Relaxed crystal structures

RbKAu2 (R-3m), relaxed in r2SCAN:
{"group": "R-3m", "cell": {"a": 4.822, "c": 23.467}, "sites": [["Rb", "3a", 0, 0, 0], ["K", "3b", 0, 0, 0.5], ["Au", "6c", 0, 0, 0.2451]]}
